Relaxed crystal structures

KLiSO4 (P31c), relaxed in r2SCAN:
{"group": "P31c", "cell": {"a": 5.11, "c": 8.707}, "sites": [["K", "2a", 0, 0, 0], ["Li", "2b", "1/3", "2/3", 0.1873], ["S", "2b", "1/3", "2/3", 0.7983], ["O", "2b", "1/3", "2/3", 0.9684], ["O", "6c", 0.0575, 0.3946, 0.7432]]}

KLiBeF4 (P31c), relaxed in r2SCAN:
{"group": "P31c", "cell": {"a": 5.016, "c": 8.602}, "sites": [["K", "2a", 0, 0, 0], ["Li", "2b", "1/3", "2/3", 0.1949], ["Be", "2b", "1/3", "2/3", 0.8028], ["F", "2b", "1/3", "2/3", 0.9832], ["F", "6c", 0.0395, 0.3741, 0.7471]]}

Li2BeF4 (Pmn21), relaxed in r2SCAN:
{"group": "Pmn2_1", "cell": {"a": 5.175, "b": 5.94, "c": 4.65}, "sites": [["Be", "2a", 0, 0.7837, 0], ["Li", "2a", 0.5, 0.4652, 0.0552], ["Li", "2a", 0, 0.116, 0.2953], ["F", "4b", 0.2404, 0.6576, 0.8748], ["F", "2a", 0, 0.0289, 0.905], ["F", "2a", 0, 0.7864, 0.3284]]}

Li2BeF4 (P-3m1), relaxed in r2SCAN:
{"group": "P-3m1", "cell": {"a": 5.696, "c": 4.548}, "sites": [["Li", "1a", 0, 0, 0], ["Li", "3f", 0.5, 0, 0.5], ["Be", "2d", "1/3", "2/3", 0.0818], ["F", "2d", "1/3", "2/3", 0.7456], ["F", "6i", 0.189, 0.811, 0.2258]]}

Li2BeF4 (Cm), relaxed in r2SCAN:
{"group": "Cm", "cell": {"a": 9.816, "b": 5.595, "c": 6.819, "beta": 138.44}, "sites": [["Li", "2a", 0.02, 0, 0.04], ["Li", "2a", 0.7433, 0, 0.4553], ["Li", "4b", 0.4827, 0.2641, 0.4537], ["Be", "2a", 0.3516, 0, 0.0391], ["Be", "2a", 0.5761, 0, 0.8411], ["F", "2a", 0.1812, 0, 0.7072], ["F", "2a", 0.2815, 0, 0.1835], ["F", "4b", 0.5037, 0.2186, 0.1922], ["F", "2a", 0.7573, 0, 0.1877], ["F", "2a", 0.6688, 0, 0.7233], ["F", "4b", 0.4456, 0.2339, 0.7103]]}

Li2MgF4 (R3m), relaxed in r2SCAN:
{"group": "R3m", "cell": {"a": 5.799, "c": 14.357}, "sites": [["Mg", "3a", 0, 0, 0.125], ["Li", "3a", 0, 0, 0.8675], ["Mg", "3a", 0, 0, 0.4983], ["Li", "9b", 0.5057, 0.4943, -0.0049], ["F", "3a", 0, 0, 0.2553], ["F", "3a", 0, 0, 0.7378], ["F", "9b", 0.1769, 0.8231, 0.08], ["F", "9b", 0.8236, 0.1764, 0.9118]]}
